Relaxed structures from a DFT study of the Al vacancy at the threading edge (a-type) dislocation in AlN (P63mc)

They can include metastable forms and reference structures, such as a clean host or a free molecule. Learned potentials proposed many of the starting structures, and made any amorphous part.

The defect in the dipole's cell (Al339N340, charge +1, net moment 2 μB), relaxed in r2SCAN:
679
Lattice="26.4386 0 -0.0002 1.6211 26.9622 -0.0001 0 0 9.9566" pbc="T T T"
Al 23.709 13.51 0.006
Al 1.504 16.629 0.006
Al 20.322 21.956 0.006
N 9.007 9.065 1.818
N 22.297 16.308 1.835
N 21.147 19.213 1.786
N 26.228 19.268 1.827
N 18.876 0.229 1.9
N 22.145 0.172 1.899
N 25.424 0.221 1.9
N 2.31 0.371 1.899
N 15.572 0.386 1.898
N 5.647 0.55 1.898
N 8.954 0.645 1.899
N 12.253 0.569 1.898
N 20.538 2.841 1.894
N 23.775 2.828 1.894
N 0.6 2.901 1.896
N 17.288 2.935 1.896
N 3.914 3.058 1.897
N 13.991 3.102 1.897
N 7.279 3.275 1.899
N 10.636 3.303 1.9
N 18.988 5.546 1.891
N 22.171 5.484 1.89
N 25.361 5.504 1.891
N 2.142 5.611 1.896
N 15.78 5.679 1.896
N 5.43 5.822 1.903
N 12.496 5.895 1.904
N 8.988 6.247 1.928
N 20.664 8.205 1.882
N 23.729 8.171 1.883
N 26.787 8.245 1.883
N 17.628 8.333 1.881
N 3.352 8.426 1.879
N 14.648 8.521 1.877
N 6.237 8.715 1.856
N 11.787 8.796 1.852
N 22.216 10.884 1.876
N 25.201 10.906 1.877
N 19.248 11.01 1.875
N 1.712 11.083 1.877
N 16.312 11.208 1.876
N 4.615 11.345 1.872
N 13.407 11.431 1.868
N 7.506 11.616 1.856
N 10.503 11.645 1.854
N 23.706 13.569 1.877
N 20.782 13.672 1.866
N 26.617 13.732 1.873
N 17.873 13.898 1.875
N 3.078 14.001 1.879
N 14.952 14.101 1.873
N 6.005 14.229 1.87
N 9.004 14.321 1.866
N 12.01 14.275 1.867
N 25.103 16.368 1.857
N 19.443 16.576 1.876
N 1.524 16.653 1.89
N 16.515 16.776 1.874
N 4.467 16.865 1.878
N 13.544 16.926 1.874
N 7.479 16.981 1.875
N 10.52 16.999 1.873
N 18.21 19.426 1.86
N 2.788 19.482 1.867
N 5.864 19.608 1.879
N 15.177 19.564 1.875
N 8.977 19.667 1.88
N 12.09 19.65 1.879
N 23.777 21.734 1.889
N 20.33 21.916 1.922
N 27.2 21.962 1.918
N 17 22.131 1.895
N 4.088 22.162 1.896
N 7.337 22.277 1.891
N 10.554 22.311 1.889
N 13.765 22.26 1.89
N 22.111 24.478 1.908
N 25.412 24.486 1.909
N 18.781 24.639 1.903
N 2.321 24.654 1.902
N 5.649 24.829 1.897
N 15.469 24.826 1.896
N 8.935 24.936 1.895
N 12.196 24.935 1.895
Al 19.593 18.376 2.443
Al 18.896 2.039 2.474
Al 22.153 1.981 2.474
Al 25.417 2.028 2.475
Al 2.284 2.171 2.475
Al 15.608 2.191 2.474
Al 5.625 2.357 2.475
Al 12.284 2.381 2.473
Al 8.961 2.464 2.474
Al 20.565 4.64 2.475
Al 23.769 4.625 2.476
Al 0.553 4.697 2.477
Al 17.354 4.735 2.475
Al 3.822 4.85 2.479
Al 14.097 4.899 2.477
Al 7.168 5.064 2.502
Al 10.734 5.106 2.492
Al 19.104 7.342 2.478
Al 22.187 7.277 2.479
Al 25.283 7.297 2.48
Al 1.918 7.402 2.482
Al 16.06 7.475 2.479
Al 4.925 7.592 2.482
Al 13.084 7.662 2.48
Al 7.771 7.904 2.483
Al 10.283 7.962 2.491
Al 20.696 9.993 2.478
Al 23.716 9.955 2.48
Al 26.73 10.033 2.481
Al 17.715 10.13 2.476
Al 3.251 10.222 2.477
Al 14.778 10.322 2.473
Al 6.154 10.497 2.471
Al 11.882 10.569 2.47
Al 9.013 10.766 2.468
Al 22.214 12.653 2.481
Al 25.208 12.676 2.484
Al 19.26 12.796 2.473
Al 1.71 12.87 2.478
Al 16.344 13.008 2.472
Al 4.615 13.135 2.475
Al 13.426 13.218 2.471
Al 7.528 13.369 2.474
Al 10.497 13.396 2.473
Al 23.715 15.318 2.486
Al 20.787 15.436 2.473
Al 26.626 15.499 2.485
Al 17.905 15.695 2.473
Al 3.071 15.792 2.482
Al 14.979 15.894 2.471
Al 6.008 16.005 2.476
Al 12.013 16.05 2.472
Al 9.006 16.092 2.473
Al 22.304 18.019 2.489
Al 1.387 18.45 2.459
Al 16.642 18.572 2.463
Al 4.371 18.652 2.469
Al 13.607 18.713 2.468
Al 7.439 18.763 2.47
Al 10.529 18.782 2.47
Al 21.989 20.838 2.487
Al 25.58 20.966 2.481
Al 18.581 21.196 2.458
Al 2.5 21.252 2.467
Al 15.338 21.349 2.466
Al 5.75 21.392 2.47
Al 12.144 21.438 2.469
Al 8.955 21.453 2.47
Al 23.758 23.599 2.46
Al 20.408 23.723 2.47
Al 27.126 23.765 2.472
Al 17.079 23.926 2.47
Al 4.027 23.953 2.472
Al 7.316 24.07 2.472
Al 10.565 24.106 2.471
Al 13.807 24.056 2.47
Al 22.122 26.307 2.473
Al 25.409 26.313 2.473
Al 18.814 26.448 2.473
Al 2.297 26.458 2.474
Al 5.633 26.629 2.473
Al 15.498 26.629 2.472
Al 8.938 26.74 2.472
Al 12.21 26.741 2.471
Al 25.079 18.073 2.564
N 23.656 19.248 2.743
N 7.737 7.825 4.34
N 10.312 7.86 4.341
N 9.017 10.736 4.327
N 10.493 13.378 4.35
N 22.243 17.913 4.338
N 19.571 18.357 4.348
N 22.154 2.001 4.385
N 18.895 2.06 4.385
N 25.42 2.053 4.385
N 2.287 2.2 4.386
N 15.606 2.216 4.386
N 5.632 2.386 4.39
N 12.28 2.406 4.39
N 8.962 2.488 4.39
N 23.768 4.64 4.379
N 0.55 4.715 4.381
N 17.359 4.748 4.381
N 20.567 4.652 4.379
N 3.82 4.873 4.385
N 14.104 4.916 4.385
N 7.193 5.103 4.392
N 10.726 5.132 4.393
N 19.109 7.338 4.37
N 22.187 7.279 4.371
N 25.278 7.299 4.371
N 1.906 7.397 4.369
N 16.077 7.462 4.368
N 4.897 7.569 4.362
N 13.119 7.632 4.361
N 23.717 9.949 4.367
N 20.692 9.982 4.366
N 26.736 10.02 4.367
N 17.71 10.111 4.365
N 3.261 10.2 4.365
N 14.776 10.3 4.364
N 6.16 10.47 4.354
N 11.881 10.538 4.351
N 22.21 12.637 4.362
N 25.22 12.658 4.365
N 1.736 12.839 4.365
N 19.244 12.769 4.36
N 16.333 12.986 4.364
N 4.632 13.114 4.364
N 13.416 13.197 4.36
N 7.539 13.35 4.351
N 23.723 15.283 4.356
N 20.767 15.392 4.35
N 26.664 15.445 4.363
N 17.898 15.674 4.362
N 3.086 15.773 4.37
N 14.973 15.877 4.364
N 6.018 15.992 4.363
N 12.008 16.038 4.361
N 9.008 16.083 4.36
N 25.195 17.95 4.407
N 1.434 18.436 4.358
N 4.388 18.647 4.371
N 16.636 18.561 4.368
N 13.605 18.709 4.37
N 7.444 18.763 4.37
N 10.53 18.782 4.369
N 21.921 20.909 4.446
N 25.588 20.967 4.436
N 18.58 21.2 4.391
N 2.497 21.263 4.394
N 5.746 21.406 4.383
N 12.145 21.448 4.378
N 15.343 21.358 4.382
N 8.955 21.466 4.379
N 23.761 23.62 4.389
N 20.403 23.763 4.391
N 27.127 23.796 4.391
N 17.078 23.95 4.386
N 4.028 23.982 4.387
N 7.317 24.094 4.384
N 10.565 24.125 4.382
N 13.806 24.075 4.383
N 22.121 26.33 4.39
N 25.412 26.337 4.39
N 2.301 26.489 4.388
N 18.81 26.477 4.388
N 5.637 26.66 4.387
N 15.494 26.655 4.387
N 8.94 26.765 4.386
N 12.209 26.764 4.386
Al 23.7 18.955 4.68
Al 5.423 5.83 4.94
Al 12.512 5.9 4.935
Al 8.999 6.301 4.861
Al 9.011 9.005 4.939
Al 19.428 16.548 4.948
Al 22.145 0.202 4.964
Al 18.869 0.261 4.962
Al 25.432 0.257 4.963
Al 2.318 0.407 4.962
Al 15.564 0.418 4.961
Al 5.653 0.58 4.96
Al 12.249 0.594 4.959
Al 8.956 0.668 4.958
Al 0.603 2.928 4.961
Al 20.537 2.861 4.962
Al 23.777 2.851 4.962
Al 17.286 2.957 4.96
Al 3.917 3.087 4.958
Al 13.99 3.126 4.957
Al 7.282 3.306 4.952
Al 10.636 3.327 4.951
Al 22.171 5.493 4.961
Al 25.358 5.515 4.961
Al 2.136 5.622 4.957
Al 18.991 5.553 4.959
Al 15.791 5.686 4.953
Al 20.662 8.197 4.964
Al 23.728 8.165 4.965
Al 26.787 8.235 4.966
Al 17.629 8.318 4.962
Al 3.352 8.408 4.964
Al 14.654 8.5 4.961
Al 6.244 8.681 4.954
Al 11.783 8.755 4.952
Al 22.211 10.861 4.968
Al 25.21 10.882 4.97
Al 19.234 10.982 4.964
Al 1.731 11.052 4.968
Al 16.3 11.182 4.961
Al 4.633 11.318 4.962
Al 13.396 11.404 4.96
Al 7.523 11.585 4.958
Al 10.495 11.615 4.958
Al 23.71 13.526 4.969
Al 20.758 13.626 4.968
Al 26.653 13.678 4.975
Al 17.855 13.869 4.96
Al 3.104 13.971 4.965
Al 14.936 14.076 4.961
Al 6.026 14.207 4.963
Al 9.009 14.305 4.96
Al 11.999 14.254 4.961
Al 22.273 16.21 4.985
Al 25.151 16.244 5.009
Al 1.547 16.626 4.959
Al 16.502 16.756 4.961
Al 4.488 16.85 4.967
Al 13.535 16.913 4.963
Al 7.488 16.972 4.965
Al 10.519 16.992 4.963
Al 21.11 19.198 4.985
Al 26.324 19.242 5.011
Al 18.196 19.419 4.967
Al 2.824 19.481 4.977
Al 5.879 19.614 4.969
Al 15.17 19.563 4.966
Al 8.981 19.672 4.965
Al 12.088 19.653 4.965
Al 23.773 21.837 5.025
Al 20.29 21.975 4.967
Al 27.23 22.013 4.975
Al 4.099 22.193 4.969
Al 16.991 22.157 4.964
Al 7.342 22.299 4.965
Al 10.555 22.328 4.963
Al 13.762 22.278 4.963
Al 22.098 24.521 4.965
Al 25.424 24.531 4.966
Al 2.332 24.695 4.966
Al 18.769 24.678 4.964
Al 5.657 24.862 4.964
Al 15.463 24.853 4.962
Al 8.939 24.96 4.962
Al 12.195 24.958 4.961
N 23.675 19.067 6.544
N 6.238 8.714 6.835
N 11.787 8.797 6.83
N 9.007 9.065 6.797
N 13.407 11.431 6.846
N 7.506 11.616 6.834
N 10.503 11.646 6.832
N 23.706 13.549 6.841
N 6.005 14.229 6.849
N 9.005 14.321 6.845
N 12.01 14.275 6.846
N 22.288 16.267 6.848
N 19.446 16.572 6.842
N 18.872 0.235 6.877
N 22.145 0.176 6.878
N 25.427 0.226 6.878
N 2.312 0.372 6.877
N 15.569 0.389 6.876
N 5.648 0.55 6.877
N 8.954 0.644 6.878
N 12.252 0.569 6.877
N 20.537 2.842 6.873
N 23.776 2.829 6.873
N 0.601 2.902 6.874
N 17.286 2.937 6.874
N 3.914 3.059 6.876
N 13.99 3.103 6.875
N 7.279 3.275 6.878
N 10.636 3.304 6.879
N 18.987 5.545 6.87
N 22.171 5.484 6.868
N 25.361 5.503 6.87
N 2.143 5.611 6.874
N 15.779 5.679 6.875
N 5.431 5.822 6.881
N 12.496 5.895 6.883
N 8.988 6.247 6.906
N 20.663 8.203 6.86
N 23.729 8.169 6.861
N 26.788 8.243 6.861
N 17.627 8.332 6.861
N 3.353 8.425 6.858
N 14.647 8.521 6.856
N 22.215 10.877 6.853
N 25.203 10.899 6.855
N 19.246 11.006 6.855
N 1.714 11.079 6.857
N 16.312 11.207 6.855
N 4.616 11.345 6.851
N 20.778 13.66 6.851
N 26.623 13.719 6.86
N 17.874 13.897 6.854
N 3.079 13.999 6.857
N 14.952 14.101 6.851
N 25.114 16.312 6.871
N 1.523 16.65 6.854
N 16.517 16.777 6.852
N 4.469 16.866 6.856
N 13.545 16.927 6.852
N 7.479 16.981 6.854
N 10.521 17 6.853
N 21.185 19.239 6.871
N 26.25 19.286 6.891
N 18.24 19.419 6.865
N 2.78 19.474 6.875
N 5.863 19.607 6.865
N 12.093 19.65 6.861
N 15.186 19.562 6.862
N 8.977 19.666 6.862
N 23.764 21.827 6.915
N 20.304 21.946 6.875
N 27.213 21.982 6.88
N 16.999 22.131 6.873
N 4.088 22.162 6.875
N 7.337 22.277 6.87
N 10.554 22.311 6.868
N 13.765 22.26 6.869
N 22.102 24.496 6.884
N 25.418 24.504 6.885
N 18.775 24.647 6.878
N 2.324 24.659 6.879
N 5.65 24.829 6.875
N 15.468 24.826 6.875
N 8.936 24.935 6.874
N 12.196 24.935 6.873
Al 6.154 10.497 7.449
Al 11.882 10.569 7.448
Al 9.014 10.766 7.446
Al 16.344 13.008 7.45
Al 13.427 13.219 7.449
Al 17.909 15.695 7.447
Al 14.982 15.895 7.449
Al 22.427 17.999 7.404
Al 24.99 18.066 7.404
Al 21.935 20.982 7.415
Al 25.588 21.032 7.433
Al 18.578 21.203 7.447
Al 12.144 21.438 7.449
Al 15.339 21.35 7.448
Al 18.894 2.042 7.453
Al 22.152 1.984 7.454
Al 25.419 2.031 7.454
Al 2.285 2.172 7.454
Al 15.607 2.193 7.452
Al 5.626 2.357 7.453
Al 12.284 2.381 7.452
Al 8.961 2.464 7.452
Al 20.565 4.64 7.454
Al 23.769 4.626 7.454
Al 0.554 4.697 7.455
Al 17.353 4.735 7.454
Al 3.823 4.85 7.457
Al 14.097 4.899 7.455
Al 7.168 5.064 7.481
Al 10.734 5.106 7.471
Al 19.103 7.341 7.457
Al 22.186 7.276 7.457
Al 25.283 7.295 7.458
Al 1.919 7.401 7.46
Al 16.06 7.474 7.458
Al 4.925 7.592 7.461
Al 13.084 7.662 7.458
Al 7.771 7.904 7.462
Al 10.283 7.962 7.47
Al 20.695 9.989 7.457
Al 23.716 9.951 7.458
Al 26.731 10.029 7.459
Al 17.714 10.129 7.455
Al 3.253 10.22 7.457
Al 14.778 10.323 7.452
Al 22.215 12.643 7.458
Al 25.208 12.666 7.461
Al 19.257 12.79 7.455
Al 1.715 12.865 7.459
Al 4.616 13.135 7.452
Al 7.529 13.369 7.452
Al 10.498 13.397 7.451
Al 23.714 15.277 7.474
Al 20.778 15.424 7.455
Al 26.638 15.488 7.47
Al 3.069 15.792 7.453
Al 6.007 16.005 7.454
Al 9.006 16.093 7.452
Al 12.014 16.05 7.451
Al 19.621 18.343 7.462
Al 1.376 18.423 7.478
Al 4.368 18.647 7.458
Al 16.656 18.567 7.451
Al 13.612 18.712 7.45
Al 7.439 18.762 7.453
Al 10.531 18.781 7.451
Al 2.497 21.256 7.452
Al 5.748 21.392 7.451
Al 8.955 21.454 7.45
Al 23.759 23.648 7.466
Al 20.397 23.747 7.455
Al 27.13 23.779 7.456
Al 17.077 23.927 7.451
Al 4.027 23.954 7.453
Al 7.316 24.07 7.451
Al 10.565 24.105 7.45
Al 13.806 24.055 7.45
Al 22.118 26.319 7.453
Al 25.413 26.324 7.454
Al 2.299 26.462 7.454
Al 18.81 26.454 7.452
Al 5.633 26.629 7.452
Al 15.497 26.63 7.451
Al 8.938 26.74 7.451
Al 12.21 26.741 7.45
N 19.109 7.339 9.348
N 22.187 7.28 9.35
N 25.279 7.299 9.35
N 1.906 7.398 9.348
N 16.079 7.464 9.346
N 4.895 7.572 9.341
N 13.12 7.633 9.339
N 7.736 7.826 9.318
N 10.312 7.861 9.319
N 23.717 9.948 9.346
N 20.692 9.983 9.344
N 26.736 10.021 9.346
N 17.714 10.118 9.344
N 3.256 10.208 9.345
N 14.778 10.303 9.342
N 6.157 10.473 9.333
N 11.881 10.54 9.329
N 9.016 10.738 9.305
N 22.212 12.633 9.34
N 25.217 12.654 9.343
N 19.26 12.788 9.341
N 1.718 12.862 9.347
N 16.342 12.993 9.342
N 4.623 13.121 9.342
N 13.42 13.2 9.338
N 7.535 13.353 9.33
N 10.494 13.38 9.328
N 23.721 15.238 9.335
N 20.822 15.441 9.332
N 26.603 15.503 9.349
N 17.938 15.687 9.34
N 3.047 15.787 9.347
N 14.992 15.881 9.343
N 6 15.996 9.342
N 12.014 16.04 9.34
N 9.003 16.085 9.339
N 22.891 18.007 9.275
N 24.532 18.04 9.278
N 19.831 18.34 9.334
N 16.724 18.558 9.349
N 13.632 18.708 9.349
N 10.531 18.782 9.349
N 22.154 2 9.364
N 18.894 2.059 9.364
N 25.42 2.052 9.364
N 2.287 2.199 9.365
N 15.606 2.215 9.364
N 5.631 2.385 9.368
N 12.281 2.405 9.368
N 8.962 2.487 9.369
N 23.769 4.64 9.358
N 0.551 4.715 9.36
N 17.359 4.748 9.359
N 20.567 4.652 9.358
N 3.82 4.873 9.364
N 14.104 4.916 9.364
N 7.193 5.103 9.37
N 10.727 5.132 9.371
N 1.174 18.418 9.36
N 4.304 18.643 9.355
N 7.419 18.762 9.351
N 21.953 20.988 9.351
N 25.557 21.032 9.361
N 18.609 21.197 9.367
N 2.467 21.256 9.369
N 5.734 21.401 9.361
N 12.149 21.446 9.356
N 15.355 21.354 9.36
N 8.952 21.463 9.357
N 23.759 23.629 9.389
N 20.403 23.759 9.375
N 27.124 23.791 9.375
N 17.082 23.941 9.365
N 4.023 23.972 9.367
N 7.314 24.089 9.362
N 10.565 24.122 9.361
N 13.809 24.071 9.362
N 22.12 26.33 9.371
N 25.413 26.336 9.371
N 2.301 26.486 9.368
N 18.809 26.475 9.367
N 5.636 26.656 9.366
N 15.496 26.652 9.366
N 8.94 26.763 9.365
N 12.209 26.762 9.364
Al 8.999 6.302 9.839
Al 22.145 0.2 9.942
Al 18.869 0.259 9.942
Al 25.431 0.255 9.942
Al 2.317 0.405 9.941
Al 15.565 0.416 9.94
Al 5.652 0.578 9.939
Al 12.25 0.592 9.937
Al 8.955 0.666 9.937
Al 0.603 2.928 9.94
Al 20.537 2.861 9.94
Al 23.777 2.85 9.941
Al 17.286 2.957 9.939
Al 3.917 3.087 9.937
Al 13.991 3.126 9.935
Al 7.282 3.305 9.93
Al 10.636 3.326 9.929
Al 22.171 5.493 9.94
Al 25.358 5.515 9.939
Al 2.136 5.623 9.935
Al 18.991 5.553 9.938
Al 15.791 5.686 9.932
Al 5.423 5.831 9.918
Al 12.513 5.9 9.913
Al 20.662 8.197 9.942
Al 23.728 8.165 9.944
Al 26.788 8.236 9.944
Al 17.63 8.322 9.94
Al 3.35 8.412 9.943
Al 14.655 8.502 9.939
Al 6.243 8.682 9.932
Al 11.783 8.755 9.93
Al 9.011 9.005 9.917
Al 22.21 10.86 9.947
Al 25.211 10.882 9.949
Al 19.24 10.992 9.942
Al 1.725 11.064 9.945
Al 16.303 11.186 9.94
Al 4.631 11.322 9.941
Al 13.397 11.406 9.938
Al 7.522 11.586 9.937
Al 10.495 11.616 9.936
Al 20.78 13.65 9.943
Al 26.627 13.705 9.95
Al 17.865 13.877 9.94
Al 3.095 13.979 9.946
Al 14.941 14.079 9.94
Al 6.021 14.209 9.943
Al 9.008 14.306 9.939
Al 12.001 14.255 9.94
Al 22.346 16.259 9.938
Al 19.475 16.554 9.948
Al 4.462 16.849 9.949
Al 16.529 16.756 9.942
Al 13.546 16.912 9.942
Al 7.478 16.972 9.944
Al 10.52 16.991 9.942
Al 21.476 19.232 9.912
Al 25.952 19.271 9.935
Al 18.332 19.404 9.934
Al 2.693 19.465 9.942
Al 5.837 19.607 9.944
Al 15.215 19.556 9.94
Al 8.972 19.669 9.942
Al 12.099 19.65 9.941
Al 23.755 21.773 9.914
Al 17.007 22.142 9.944
Al 4.081 22.178 9.946
Al 7.335 22.292 9.943
Al 10.555 22.324 9.941
Al 13.768 22.272 9.941
Al 22.101 24.515 9.946
Al 25.418 24.524 9.947
Al 2.327 24.689 9.946
Al 18.773 24.672 9.945
Al 15.466 24.848 9.941
Al 5.653 24.856 9.942
Al 8.938 24.957 9.94
Al 12.196 24.955 9.94
Al 25.065 16.302 9.953
Al 27.198 21.993 9.955
